Relaxed point defects in BaAs2Se4 (P21/c)

Each is one defect in a periodic cell, named by the atoms that it adds and removes. Nearby atoms may have rearranged, and its site needn't be the most stable one. Unless it was free, the lattice is the bulk crystal's, which may come from another functional.

One Se vacancy (As32Ba16Se63, charge +2), loosely relaxed in r2SCAN+rVV10:
111
Lattice="9.0689 -8.4979 0.0001 9.0689 8.4979 0.0001 -4.2655 0 20.1732" pbc="T T T"
As 5.732 -2.886 0.135
As 14.979 -2.9 0.216
As 8.564 -5.8 0.46
As 8.648 2.507 0.476
Se 7.731 7.184 0.774
Se 13.097 -1.551 1.094
Se 3.903 -1.519 1.091
Se 7.38 -1.329 1.117
Se 9.985 -4.17 1.503
Se 9.964 4.23 1.497
Se 5.932 -4.762 1.615
Se 5.92 3.741 1.669
As 0.731 -0.45 2.336
As 5.588 -0.139 2.256
As 14.334 0.039 2.439
As 10.39 -0.215 2.597
Se 8.583 1.3 2.942
Se 8.678 -7.046 2.95
Se 12.283 1.292 3.068
Ba 3.52 -3.792 3.731
Ba 12.604 -3.727 3.796
Ba 7.903 -3.623 4.006
Ba 7.941 4.7 4.051
Se 1.17 -1.432 4.45
Se 5.64 -1.198 4.408
Se 14.786 -1.221 4.432
Se 10.317 -1.447 4.668
Se 5.633 2.735 5.441
Se 5.697 -5.692 5.451
Se 10.404 -5.546 5.588
Se 10.368 3.007 5.694
Ba 8.055 -7.914 6.127
Ba 8.07 0.552 6.143
Ba 12.499 0.454 6.399
Ba 3.409 0.407 6.454
Se 3.707 -2.943 7.046
Se 12.779 -2.988 7.093
Se 7.436 -2.902 7.141
Se 7.366 5.572 7.125
As 5.659 -4.413 7.5
As 5.624 4.019 7.511
As 10.782 -4.322 7.65
As 10.783 4.251 7.719
Se 0.946 -0.548 8.431
Se 10.058 -0.481 8.488
Se 6.034 0.016 8.6
Se 15.097 -0.019 8.594
Se 2.943 2.613 9.04
Se 12.046 2.68 9.069
Se 8.345 -5.639 9.296
Se 8.371 2.913 9.34
As 7.382 -1.691 9.613
As 7.358 6.751 9.608
As 1.041 1.303 9.966
As 10.159 1.367 10.017
As 12.788 -1.359 10.153
As 3.742 -1.33 10.181
As 6.495 -6.833 10.537
As 6.529 1.726 10.567
Se 5.502 5.587 10.831
Se 5.524 -2.868 10.857
Se 10.895 -2.664 11.089
Se 1.852 -2.648 11.107
Se -1.22 -0.035 11.56
Se 7.882 0.007 11.562
Se 3.821 0.524 11.703
Se 12.891 0.483 11.689
As 3.089 4.247 12.417
As 3.095 -4.236 12.457
As 8.203 -4.085 12.666
As 8.231 4.448 12.659
Se 6.453 -5.623 13.04
Se 6.487 2.894 13.033
Se 1.09 2.941 13.053
Se 10.161 2.972 13.101
Ba 1.394 -0.459 13.8
Ba 10.459 -0.457 13.793
Ba 5.824 -0.586 13.97
Ba 5.806 7.929 14.027
Se 3.511 -3.01 14.496
Se 3.523 5.471 14.454
Se 8.178 -2.806 14.73
Se 8.18 5.714 14.726
Se 3.597 1.384 15.609
Se 12.613 1.421 15.579
Se 8.226 1.239 15.74
Se -0.851 1.257 15.73
Ba 5.868 -4.814 16.132
Ba 5.911 3.693 16.137
Ba 1.331 3.802 16.31
Ba 10.338 3.804 16.404
Se 5.407 -1.363 17.13
Se 1.592 -1.252 17.211
Se 10.659 -1.294 17.162
Se 5.329 7.138 17.196
As 12.608 0.15 17.623
As 3.591 0.137 17.656
As 8.666 0.037 17.766
As -0.428 0.068 17.764
Se 7.791 -3.69 18.644
Se 7.82 4.725 18.591
Se 3.92 -4.047 18.736
Se 3.9 4.22 18.669
Se 9.892 1.641 19.132
Se 0.775 1.737 19.088
Se 6.144 -7.053 19.341
As 5.689 -2.595 19.459
Se 6.227 1.308 19.469
As 5.418 5.837 19.564
As 7.984 2.861 20.149
As -1.157 2.836 20.167

One Se vacancy (As32Ba16Se63, charge -2), relaxed in r2SCAN+rVV10:
111
Lattice="9.0689 -8.4979 0.0001 9.0689 8.4979 0.0001 -4.2655 0 20.1732" pbc="T T T"
As 14.979 -2.934 0.036
As 5.895 -2.943 0.061
As 8.677 2.539 0.547
As 8.614 -5.939 0.585
Se 7.633 -1.349 0.674
Se 7.683 7.111 0.662
Se 3.985 -1.653 1.023
Se 13.094 -1.608 0.991
Se 9.968 -4.191 1.512
Se 10.035 4.263 1.499
Se 6.008 3.758 1.612
Se 6.027 -4.723 1.669
As 5.237 -0.043 2.344
As 14.348 -0.017 2.346
As 1.282 -0.208 2.512
As 10.402 -0.2 2.56
Se 3.227 1.276 2.922
Se 8.611 -7.173 2.988
Se 8.625 1.309 2.978
Se 12.339 1.286 2.976
Ba 12.637 -3.786 3.705
Ba 3.56 -3.814 3.787
Ba 7.988 4.763 3.996
Ba 7.978 -3.658 4.074
Se 5.659 -1.224 4.399
Se 14.782 -1.233 4.372
Se 1.259 -1.452 4.581
Se 10.376 -1.424 4.629
Se 5.775 -5.691 5.445
Se 5.728 2.769 5.38
Se 10.373 -5.454 5.609
Se 10.393 2.999 5.7
Ba 3.384 0.509 6.216
Ba 8.063 0.542 6.195
Ba 8.073 -8.013 6.282
Ba 12.556 0.514 6.369
Se 12.876 -2.924 6.982
Se 7.559 5.603 7.049
Se 3.739 -2.976 7.151
Se 7.486 -2.782 7.166
As 5.816 4.118 7.421
As 5.823 -4.373 7.499
As 10.82 -4.142 7.59
As 10.767 4.274 7.714
Se 10.18 -0.469 8.414
Se 5.707 0.079 8.429
Se 1.264 -0.533 8.538
Se 14.947 -0.14 8.556
Se 8.317 -5.796 8.961
Se 2.952 2.772 8.962
Se 11.959 2.715 9.173
Se 8.213 2.685 9.306
As 1.105 1.426 9.911
As 10.136 1.294 9.993
As 6.401 -6.967 10.119
As 12.839 -1.389 10.143
As 7.114 -0.843 10.098
As 3.528 -1.32 10.245
As 6.24 1.608 10.44
As 7.553 6.352 10.453
Se 10.817 -2.65 11.164
Se 5.684 -2.425 11.215
Se 5.38 5.608 11.225
Se 1.771 -2.721 11.266
Se -1.209 -0.059 11.573
Se 12.855 0.49 11.63
Se 3.629 0.592 11.676
As 3.22 -4.278 12.542
As 2.932 4.234 12.511
As 8.362 4.408 12.489
As 8.061 -4.112 12.674
Se 6.653 2.728 12.914
Se 6.364 -5.667 13.075
Se 0.949 2.946 13.192
Se 10.46 2.853 13.227
Ba 1.317 -0.465 13.839
Ba 10.51 -0.454 13.794
Ba 5.783 -0.47 13.966
Ba 5.784 7.921 13.976
Se 3.546 -2.944 14.54
Se 3.43 5.469 14.541
Se 8.159 5.655 14.568
Se 8.134 -2.697 14.675
Se 3.5 1.453 15.546
Se 12.639 1.421 15.614
Se 8.226 1.229 15.724
Se -0.914 1.226 15.797
Ba 5.904 3.688 16.016
Ba 5.901 -4.745 16.116
Ba 10.353 3.816 16.392
Ba 1.217 3.823 16.459
Se 10.659 -1.27 17.147
Se 1.549 -1.273 17.178
Se 5.273 -1.294 17.191
Se 5.298 7.12 17.196
As 3.491 0.201 17.613
As 12.622 0.167 17.659
As -0.463 0.021 17.827
As 8.658 0.027 17.772
Se 7.842 4.699 18.45
Se 7.848 -3.759 18.533
Se 3.939 4.156 18.632
Se 3.89 -4.295 18.664
Se 9.904 1.627 19.11
Se 0.798 1.618 19.161
Se 6.208 -7.149 19.503
Se 6.264 1.319 19.494
As 5.237 -2.563 19.62
As 5.281 5.902 19.574
As -1.101 2.927 20.11
As 8.002 2.924 20.07

One Se vacancy (As32Ba16Se63, charge +1, atomic moments summing to 0.5 μB), loosely relaxed in r2SCAN+rVV10:
111
Lattice="9.0689 -8.4979 0.0001 9.0689 8.4979 0.0001 -4.2655 0 20.1732" pbc="T T T"
As 3.082 2.806 0.023
As 14.916 -2.953 0.104
As 5.757 -2.913 0.126
As 8.53 -5.874 0.543
As 8.642 2.507 0.454
Se 7.616 7.067 0.79
Se 3.919 -1.557 1.084
Se 13.039 -1.603 1.05
Se 7.394 -1.337 1.124
Se 9.966 -4.198 1.498
Se 9.98 4.219 1.481
Se 5.919 -4.789 1.624
Se 5.936 3.729 1.654
As 5.584 -0.161 2.247
As 14.274 0.005 2.383
As 1.283 -0.107 2.51
As 10.36 -0.215 2.584
Se 8.534 -7.141 2.899
Se 8.596 1.333 2.949
Se 12.262 1.285 3.038
Ba 3.522 -3.771 3.745
Ba 12.605 -3.747 3.745
Ba 7.92 -3.682 3.998
Ba 7.954 4.852 3.953
Se 5.668 -1.215 4.403
Se 14.726 -1.214 4.409
Se 1.274 -1.364 4.548
Se 10.307 -1.457 4.655
Se 5.674 2.781 5.398
Se 5.683 -5.696 5.474
Se 10.415 -5.55 5.58
Se 10.353 3.042 5.673
Ba 8.062 -7.922 6.095
Ba 8.067 0.575 6.113
Ba 3.436 0.422 6.418
Ba 12.481 0.458 6.374
Se 12.782 -2.989 7.061
Se 3.732 -2.947 7.072
Se 7.434 -2.906 7.145
Se 7.379 5.583 7.107
As 5.665 -4.427 7.531
As 5.635 4.025 7.482
As 10.79 -4.323 7.636
As 10.786 4.264 7.706
Se 0.955 -0.518 8.432
Se 10.039 -0.468 8.473
Se 6.041 0.034 8.594
Se 15.099 -0.001 8.578
Se 2.949 2.621 9.039
Se 12.034 2.676 9.053
Se 8.353 -5.627 9.322
Se 8.37 2.927 9.355
As 7.387 -1.679 9.594
As 7.359 6.76 9.575
As 1.051 1.314 9.981
As 10.151 1.37 10.016
As 12.793 -1.358 10.14
As 3.748 -1.319 10.18
As 6.505 -6.833 10.552
As 6.53 1.735 10.588
Se 5.503 5.58 10.794
Se 5.53 -2.859 10.853
Se 10.904 -2.663 11.091
Se 1.855 -2.635 11.107
Se -1.219 -0.043 11.567
Se 7.882 0.011 11.57
Se 3.827 0.525 11.717
Se 12.903 0.47 11.691
As 3.092 4.248 12.429
As 3.091 -4.23 12.455
As 8.207 -4.082 12.675
As 8.227 4.461 12.657
Se 6.455 -5.618 13.043
Se 6.478 2.914 13.044
Se 1.092 2.949 13.082
Se 10.154 2.98 13.098
Ba 10.458 -0.462 13.791
Ba 1.39 -0.445 13.82
Ba 5.828 -0.573 13.992
Ba 5.81 7.937 14.06
Se 3.508 -3.002 14.489
Se 3.528 5.467 14.465
Se 8.171 -2.812 14.741
Se 8.186 5.714 14.727
Se 12.604 1.431 15.541
Se 3.594 1.405 15.628
Se 8.228 1.232 15.74
Se -0.858 1.269 15.752
Ba 5.843 -4.815 16.144
Ba 5.939 3.696 16.2
Ba 1.32 3.808 16.366
Ba 10.341 3.793 16.428
Se 5.392 -1.374 17.126
Se 10.659 -1.307 17.125
Se 1.588 -1.258 17.216
Se 5.299 7.131 17.21
As 12.603 0.151 17.593
As 3.593 0.131 17.665
As 8.666 0.005 17.758
As -0.437 0.051 17.776
Se 7.745 -3.73 18.65
Se 7.922 4.717 18.572
Se 3.875 -4.103 18.727
Se 3.894 4.226 18.685
Se 9.91 1.575 19.129
Se 0.754 1.711 19.115
Se 6.126 -7.106 19.399
Se 6.221 1.325 19.417
As 5.626 -2.655 19.459
As 5.235 5.922 19.738
As 8.015 2.866 20.089

One Ba vacancy (As32Ba15Se64, charge -2), loosely relaxed in r2SCAN+rVV10:
111
Lattice="9.0689 -8.4979 0.0001 9.0689 8.4979 0.0001 -4.2655 0 20.1732" pbc="T T T"
As 5.89 -2.929 0.135
As 8.656 -5.976 0.472
As 8.234 2.769 0.644
Se 7.664 7.236 0.638
Se 7.685 -1.397 0.822
Se 3.98 -1.624 1.04
Se 13.118 -1.616 0.99
Se 10.056 -4.306 1.473
Se 6.116 3.75 1.463
Se 9.876 4.289 1.512
Se 6.016 -4.76 1.671
As 5.19 -0.04 2.44
As 14.283 0.017 2.374
As 1.329 -0.211 2.578
As 10.217 -0.141 2.572
Se 8.628 -7.165 2.932
Se 12.235 1.288 2.937
Se 3.207 1.291 3.047
Se 8.447 1.424 3.009
Ba 3.513 -3.84 3.708
Ba 8.056 -3.742 4.008
Ba 7.799 4.822 4.038
Se 14.721 -1.162 4.389
Se 5.628 -1.285 4.454
Se 1.229 -1.489 4.633
Se 10.231 -1.379 4.603
Se 5.685 -5.709 5.476
Se 5.629 2.772 5.481
Se 10.319 -5.55 5.735
Se 10.327 3.012 5.677
Ba 8.033 -7.973 6.083
Ba 8.016 0.586 6.128
Ba 12.46 0.381 6.265
Ba 3.378 0.465 6.362
Se 3.702 -2.991 7.063
Se 12.752 -2.983 7.141
Se 7.39 -2.922 7.153
Se 7.353 5.576 7.165
As 5.633 -4.463 7.537
As 5.577 4.01 7.516
As 10.762 -4.304 7.711
As 10.774 4.209 7.712
Se 0.924 -0.501 8.479
Se 10.021 -0.501 8.46
Se 6.012 0 8.614
Se 15.067 0.025 8.598
Se 12.03 2.609 9.04
Se 2.93 2.62 9.11
Se 8.345 -5.612 9.43
Se 8.36 2.876 9.366
As 7.377 -1.717 9.577
As 7.343 6.786 9.557
As 1.05 1.316 10.049
As 10.147 1.319 10.018
As 3.748 -1.356 10.166
As 12.8 -1.357 10.156
As 6.499 -6.82 10.637
As 6.528 1.687 10.611
Se 5.517 -2.917 10.816
Se 5.497 5.602 10.844
Se 1.859 -2.668 11.117
Se 10.913 -2.654 11.135
Se -1.229 -0.051 11.613
Se 7.875 -0.035 11.604
Se 3.851 0.458 11.733
Se 12.895 0.467 11.738
As 3.113 -4.254 12.462
As 3.109 4.255 12.459
As 8.241 4.443 12.63
As 8.229 -4.068 12.66
Se 6.47 2.925 13.036
Se 6.466 -5.598 13.07
Se 1.096 2.973 13.135
Se 10.166 2.959 13.097
Ba 1.404 -0.438 13.812
Ba 10.479 -0.458 13.885
Ba 5.835 -0.538 14.092
Ba 5.817 7.925 14.084
Se 3.549 -3.019 14.482
Se 3.553 5.468 14.489
Se 8.189 -2.801 14.72
Se 8.214 5.701 14.687
Se 3.58 1.484 15.525
Se 12.666 1.45 15.539
Se 8.203 1.268 15.741
Se -0.807 1.236 15.76
Ba 5.957 -4.82 16.226
Ba 5.981 3.685 16.229
Ba 1.325 3.846 16.448
Ba 10.379 3.79 16.426
Se 1.649 -1.286 17.13
Se 5.341 -1.352 17.191
Se 10.651 -1.26 17.178
Se 5.363 7.14 17.207
As 12.589 0.125 17.592
As 3.591 0.187 17.574
As -0.367 -0.006 17.78
As 8.422 0.15 17.878
Se 7.985 4.852 18.5
Se 7.961 -3.772 18.55
Se 3.913 4.274 18.649
Se 3.908 -4.251 18.685
Se 6.401 1.445 19.052
Se 0.882 1.581 19.118
Se 9.929 1.639 19.085
Se 6.28 -7.134 19.4
As 5.259 5.985 19.657
As 5.258 -2.601 19.799
As 8.012 2.949 19.989
As 10.7 -2.755 20.071
As -1.015 2.895 20.1

One As vacancy (As31Ba16Se64, charge -3), loosely relaxed in r2SCAN+rVV10:
111
Lattice="9.0689 -8.4979 0.0001 9.0689 8.4979 0.0001 -4.2655 0 20.1732" pbc="T T T"
As 5.838 -2.9 0.112
As 14.924 -2.853 0.093
As 8.701 -5.576 0.227
As 8.636 2.535 0.435
Se 7.689 7.179 0.801
Se 13.024 -1.571 1.025
Se 3.895 -1.574 1.132
Se 7.416 -1.404 1.155
Se 10.112 -3.937 1.257
Se 9.969 4.243 1.495
Se 5.819 -4.815 1.585
Se 5.934 3.787 1.607
As 5.504 -0.166 2.275
As 14.275 -0.007 2.405
As 10.332 -0.233 2.568
As 1.175 0.02 2.639
Se 3.153 1.314 3.026
Se 8.598 1.346 2.954
Se 12.252 1.268 3.036
Se 8.399 -7.06 3.06
Ba 12.466 -3.917 3.623
Ba 3.509 -3.748 3.71
Ba 7.987 -3.761 3.759
Ba 7.908 4.838 3.948
Se 5.698 -1.304 4.424
Se 14.645 -1.285 4.417
Se 1.197 -1.475 4.641
Se 10.289 -1.49 4.64
Se 5.66 -5.701 5.459
Se 5.685 2.798 5.46
Se 10.28 -5.483 5.748
Se 10.32 2.993 5.673
Ba 8.023 -7.989 6.045
Ba 8.02 0.503 6.05
Ba 3.372 0.444 6.217
Ba 12.468 0.419 6.334
Se 12.77 -2.998 7.038
Se 3.691 -2.983 7.065
Se 7.397 -2.976 7.125
Se 7.399 5.575 7.145
As 5.609 -4.485 7.522
As 5.628 4.039 7.524
As 10.76 -4.264 7.743
As 10.755 4.216 7.695
Se 10.008 -0.5 8.425
Se 0.947 -0.452 8.468
Se 5.998 -0.011 8.57
Se 15.083 0.072 8.604
Se 12.001 2.622 9.048
Se 2.956 2.635 9.076
Se 8.345 2.861 9.376
Se 8.37 -5.579 9.474
As 7.351 -1.765 9.496
As 7.369 6.836 9.542
As 10.116 1.304 10.003
As 3.735 -1.376 10.143
As 1.083 1.336 10.06
As 12.829 -1.324 10.161
As 6.51 1.631 10.617
As 6.533 -6.772 10.708
Se 5.516 -2.95 10.758
Se 5.52 5.604 10.782
Se 1.849 -2.67 11.122
Se 10.94 -2.642 11.118
Se 7.866 -0.077 11.595
Se -1.198 -0.042 11.626
Se 3.869 0.419 11.727
Se 12.935 0.465 11.756
As 3.098 -4.259 12.475
As 3.135 4.272 12.456
As 8.216 4.44 12.642
As 8.266 -4.059 12.672
Se 6.459 2.904 13.038
Se 6.498 -5.578 13.12
Se 1.139 2.964 13.11
Se 10.146 2.96 13.095
Ba 10.477 -0.453 13.837
Ba 1.429 -0.46 13.876
Ba 5.837 -0.592 14.142
Ba 5.862 7.981 14.144
Se 3.529 -3.046 14.497
Se 3.566 5.491 14.489
Se 8.236 -2.83 14.734
Se 8.193 5.689 14.706
Se 3.612 1.447 15.524
Se 12.663 1.467 15.489
Se 8.237 1.215 15.749
Se -0.792 1.229 15.776
Ba 5.951 3.667 16.222
Ba 5.915 -4.745 16.447
Ba 1.344 3.737 16.445
Ba 10.358 3.747 16.476
Se 5.456 -1.421 17.233
Se 1.655 -1.31 17.153
Se 10.687 -1.271 17.153
Se 5.275 7.163 17.24
As 3.712 0.062 17.571
As 12.613 0.242 17.577
As -0.328 0.009 17.829
As 8.63 -0.048 17.774
Se 8.143 -3.667 18.525
Se 7.93 4.708 18.535
Se 3.628 -4.214 18.62
Se 3.908 4.268 18.695
Se 9.866 1.538 19.137
Se 6.246 -6.926 19.165
Se 0.897 1.592 19.16
Se 6.187 1.334 19.406
As 5.228 5.987 19.769
As 8.006 -5.495 20.055
As 8.014 2.876 20.072

One As vacancy (As31Ba16Se64, charge -2, atomic moments summing to 0.6 μB), relaxed in r2SCAN+rVV10:
111
Lattice="9.0689 -8.4979 0.0001 9.0689 8.4979 0.0001 -4.2655 0 20.1732" pbc="T T T"
As 5.763 -2.843 0.145
As 14.928 -2.849 0.085
As 8.808 -5.432 0.227
As 8.634 2.523 0.42
Se 7.683 7.169 0.8
Se 13.022 -1.564 1.01
Se 3.878 -1.518 1.12
Se 7.39 -1.377 1.151
Se 10.156 -3.822 1.283
Se 9.974 4.222 1.482
Se 5.765 -4.777 1.581
Se 5.925 3.78 1.591
As 5.495 -0.12 2.29
As 14.256 0.015 2.384
As 1.188 0.065 2.543
As 10.323 -0.225 2.562
Se 8.397 -6.99 2.893
Se 8.58 1.345 2.948
Se 12.236 1.286 3.021
Se 3.153 1.354 2.988
Ba 12.495 -3.876 3.663
Ba 3.478 -3.719 3.735
Ba 7.961 -3.718 3.759
Ba 7.901 4.836 3.931
Se 5.679 -1.277 4.422
Se 14.657 -1.251 4.399
Se 1.153 -1.404 4.544
Se 10.28 -1.47 4.637
Se 5.633 -5.669 5.432
Se 5.681 2.801 5.453
Se 10.284 -5.463 5.712
Se 10.308 3.007 5.677
Ba 8.004 -7.932 5.968
Ba 8.011 0.516 6.072
Ba 3.355 0.458 6.2
Ba 12.458 0.433 6.332
Se 12.767 -2.99 7.047
Se 3.665 -2.963 7.093
Se 7.389 -2.96 7.116
Se 7.393 5.585 7.117
As 5.598 -4.463 7.506
As 5.631 4.045 7.518
As 10.757 -4.269 7.729
As 10.736 4.216 7.711
Se 0.906 -0.461 8.402
Se 10.001 -0.507 8.436
Se 5.984 -0.009 8.592
Se 15.103 0.065 8.575
Se 2.953 2.612 9.039
Se 11.991 2.619 9.054
Se 8.328 2.848 9.406
Se 8.383 -5.587 9.452
As 7.345 -1.76 9.51
As 7.396 6.83 9.509
As 1.075 1.309 10.014
As 10.111 1.298 10.012
As 3.745 -1.364 10.185
As 12.842 -1.341 10.157
As 6.537 -6.802 10.664
As 6.494 1.613 10.654
Se 5.501 -2.969 10.753
Se 5.541 5.601 10.778
Se 1.848 -2.667 11.147
Se 10.953 -2.66 11.113
Se -1.184 -0.053 11.599
Se 7.838 -0.109 11.628
Se 12.946 0.461 11.742
Se 3.912 0.403 11.803
As 3.155 4.253 12.442
As 3.095 -4.266 12.486
As 8.282 -4.092 12.665
As 8.219 4.411 12.667
Se 6.507 -5.603 13.093
Se 1.16 2.931 13.089
Se 6.471 2.868 13.08
Se 10.156 2.94 13.122
Ba 10.483 -0.474 13.819
Ba 1.435 -0.48 13.871
Ba 5.861 7.931 14.103
Ba 5.854 -0.662 14.226
Se 3.534 -3.071 14.525
Se 3.575 5.458 14.487
Se 8.263 -2.867 14.74
Se 8.208 5.67 14.731
Se 12.665 1.435 15.494
Se 3.654 1.35 15.641
Se -0.794 1.206 15.771
Se 8.238 1.173 15.791
Ba 5.969 3.648 16.248
Ba 5.978 -4.859 16.345
Ba 1.37 3.715 16.423
Ba 10.377 3.731 16.484
Se 1.602 -1.347 17.176
Se 10.715 -1.295 17.155
Se 5.315 7.164 17.239
Se 5.29 -1.58 17.464
As 12.634 0.213 17.584
As 3.584 0.042 17.712
As 8.69 -0.056 17.824
As -0.356 0.012 17.835
Se 8.138 -3.693 18.471
Se 7.947 4.711 18.548
Se 3.789 -4.009 18.562
Se 3.903 4.272 18.69
Se 6.221 -6.904 19.244
Se 9.916 1.549 19.171
Se 0.882 1.593 19.168
Se 6.184 1.327 19.372
As 5.228 5.977 19.769
As 8.057 -5.47 20.052
As 8.015 2.87 20.072

One interstitial Se atom (As32Ba16Se65, charge -2), loosely relaxed in r2SCAN+rVV10:
113
Lattice="9.0689 -8.4979 0.0001 9.0689 8.4979 0.0001 -4.2655 0 20.1732" pbc="T T T"
As 3.185 2.915 0.031
As 14.948 -2.946 0.118
As 5.889 -2.863 0.401
As 8.744 2.454 0.381
As 8.678 -5.65 0.595
Se 7.666 7.075 0.825
Se 13.058 -1.611 1.019
Se 3.954 -1.538 1.255
Se 10.02 4.218 1.507
Se 10.034 -4.016 1.588
Se 5.974 3.709 1.636
Se 7.47 -1.54 1.677
Se 5.881 -4.82 1.784
As 14.295 -0.021 2.39
As 5.496 -0.131 2.514
As 10.381 -0.24 2.631
As 1.259 -0.035 2.576
Se 8.414 -7.102 2.899
Se 12.286 1.266 3.045
Se 8.663 1.363 2.983
Se 3.145 1.32 3.106
Ba 12.533 -3.896 3.695
Ba 3.492 -3.755 3.799
Ba 7.926 4.826 3.941
Ba 7.945 -3.791 4.077
Se 14.677 -1.272 4.414
Se 1.171 -1.421 4.617
Se 5.617 -1.264 4.641
Se 10.316 -1.485 4.701
Se 5.684 2.782 5.47
Se 5.612 -5.717 5.56
Se 10.327 3.007 5.697
Se 10.315 -5.497 5.772
Ba 8.01 -7.959 6.042
Ba 8.049 0.55 6.098
Ba 3.349 0.463 6.336
Ba 12.454 0.409 6.378
Se 3.67 -2.976 7.126
Se 12.768 -3.012 7.072
Se 7.391 5.555 7.135
Se 7.371 -2.976 7.229
As 5.627 4.019 7.535
As 5.573 -4.478 7.618
As 10.732 4.22 7.736
As 10.749 -4.264 7.776
Se 0.903 -0.473 8.445
Se 9.989 -0.501 8.472
Se 5.999 0.01 8.578
Se 15.058 0.031 8.557
Se 2.922 2.637 9.121
Se 11.983 2.627 9.078
Se 8.34 -5.608 9.403
Se 8.336 2.875 9.366
As 7.329 6.803 9.523
As 7.336 -1.72 9.554
As 1.023 1.318 10.04
As 10.095 1.321 10.038
As 3.709 -1.333 10.12
As 12.797 -1.332 10.152
As 6.467 -6.772 10.643
As 6.484 1.674 10.609
Se 5.469 -2.883 10.815
Se 5.486 5.59 10.77
Se 1.806 -2.64 11.061
Se 10.915 -2.626 11.135
Se -1.292 -0.037 11.59
Se 7.86 -0.015 11.602
Se 3.816 0.478 11.689
Se 12.908 0.484 11.723
As 3.042 -4.218 12.423
As 8.27 -4.04 12.547
As 3.108 4.283 12.476
As 8.148 4.423 12.573
Se 6.468 -5.534 12.998
Se 6.393 2.898 13.031
Se 1.096 2.997 13.119
Se 10.119 2.994 13.094
Ba 1.28 -0.368 13.718
Ba 10.471 -0.409 13.85
Ba 5.806 -0.533 14.012
Ba 5.789 7.996 14.125
Se 3.445 -2.939 14.432
Se 3.529 5.483 14.517
Se 8.206 -2.792 14.589
Se 8.139 5.692 14.599
Se 3.497 1.516 15.542
Se 12.637 1.512 15.568
Se -0.976 1.404 15.741
Se 8.31 1.306 15.773
Ba 5.891 -4.667 16.232
Ba 5.972 3.672 16.222
Ba 1.239 3.825 16.518
Ba 10.362 3.893 16.482
As 3.481 -0.568 16.752
Se 1.073 -1.274 16.911
Se 6.182 -1.432 17.037
Se 10.685 -1.252 17.157
Se 5.319 7.138 17.215
As 12.658 0.19 17.608
As -0.669 0.163 17.792
As 8.766 0.137 17.853
Se 7.896 -3.777 18.636
Se 7.943 4.803 18.577
Se 3.892 -3.904 18.666
Se 3.959 4.214 18.691
Se 3.53 -0.218 19.111
Se 0.752 1.6 19.145
As 5.357 -2.027 19.2
Se 10.08 1.741 19.168
Se 6.382 1.396 19.389
Se 6.139 -7.027 19.531
As 5.282 5.896 19.805
As 8.127 2.969 20.111

One interstitial Se atom (As32Ba16Se65, charge -1, atomic moments summing to 0.6 μB), loosely relaxed in r2SCAN+rVV10:
113
Lattice="9.0689 -8.4979 0.0001 9.0689 8.4979 0.0001 -4.2655 0 20.1732" pbc="T T T"
As 3.14 2.93 0.007
As 5.882 5.522 0.135
As 5.842 -2.856 0.396
As 8.725 2.368 0.443
As 8.656 -5.723 0.567
Se 7.653 7.02 0.856
Se 13.06 -1.629 1.039
Se 3.886 -1.534 1.214
Se 10.018 -4.049 1.534
Se 10.033 4.21 1.501
Se 7.403 -1.538 1.687
Se 5.949 3.674 1.654
Se 5.889 -4.804 1.775
As 14.307 -0.04 2.387
As 5.329 -0.056 2.501
As 10.42 -0.249 2.615
As 1.235 -0.074 2.596
Se 8.443 -7.096 2.923
Se 8.672 1.331 2.952
Se 3.132 1.323 3.091
Se 12.305 1.262 3.052
Ba 12.549 -3.862 3.72
Ba 3.493 -3.752 3.796
Ba 7.933 4.834 3.924
Ba 7.973 -3.812 4.079
Se 14.696 -1.27 4.421
Se 1.184 -1.418 4.638
Se 5.615 -1.246 4.585
Se 10.31 -1.477 4.691
Se 5.629 -5.71 5.544
Se 5.69 2.797 5.471
Se 10.331 3.014 5.686
Se 10.334 -5.496 5.763
Ba 8.023 -7.954 6.066
Ba 8.05 0.559 6.102
Ba 12.467 0.419 6.378
Ba 3.368 0.47 6.365
Se 3.681 -2.966 7.118
Se 12.775 -2.995 7.084
Se 7.392 5.581 7.123
Se 7.376 -2.938 7.195
As 5.642 4.036 7.538
As 5.596 -4.457 7.598
As 10.741 4.229 7.727
As 10.757 -4.249 7.773
Se 0.92 -0.469 8.46
Se 10.002 -0.491 8.464
Se 6.019 0.016 8.578
Se 15.071 0.035 8.564
Se 11.999 2.644 9.069
Se 2.925 2.653 9.121
Se 8.348 2.889 9.331
Se 8.344 -5.598 9.384
As 7.343 6.804 9.536
As 7.36 -1.71 9.567
As 1.027 1.335 10.042
As 10.11 1.34 10.019
As 3.722 -1.321 10.119
As 12.801 -1.323 10.135
As 6.469 -6.779 10.61
As 6.491 1.694 10.573
Se 5.488 -2.866 10.824
Se 5.488 5.599 10.766
Se 1.826 -2.619 11.073
Se 10.913 -2.615 11.108
Se -1.282 -0.024 11.585
Se 7.866 0.007 11.573
Se 3.827 0.511 11.67
Se 12.907 0.5 11.7
As 3.054 -4.19 12.455
As 3.106 4.298 12.453
As 8.256 -4.038 12.574
As 8.162 4.451 12.576
Se 6.464 -5.538 12.999
Se 6.422 2.911 13.027
Se 1.104 3.001 13.109
Se 10.126 3.014 13.089
Ba 1.321 -0.369 13.737
Ba 10.462 -0.4 13.822
Ba 5.817 -0.535 13.959
Ba 5.788 8.01 14.107
Se 3.471 -2.924 14.468
Se 3.516 5.513 14.489
Se 8.204 -2.779 14.617
Se 8.152 5.728 14.607
Se 3.563 1.524 15.482
Se 12.608 1.514 15.559
Se -0.938 1.374 15.722
Se 8.249 1.292 15.761
Ba 5.875 -4.713 16.169
Ba 5.942 3.746 16.184
Ba 1.262 3.839 16.475
Ba 10.335 3.875 16.455
Se 1.228 -1.27 16.935
Se 5.921 -1.422 17.024
As 3.569 -0.312 17.045
Se 10.692 -1.27 17.136
Se 5.324 7.146 17.193
As 12.657 0.181 17.595
As -0.613 0.124 17.749
As 8.75 0.093 17.798
Se 7.824 -3.727 18.588
Se 7.917 4.773 18.581
Se 3.884 -3.998 18.676
Se 3.918 4.161 18.683
Se 0.719 1.638 19.126
Se 10.006 1.699 19.141
As 5.456 -2.278 19.282
Se 6.136 -7.049 19.494
Se 3.518 -0.292 19.509
Se 6.383 1.332 19.486
As 5.27 5.815 19.788
As 8.09 2.955 20.143
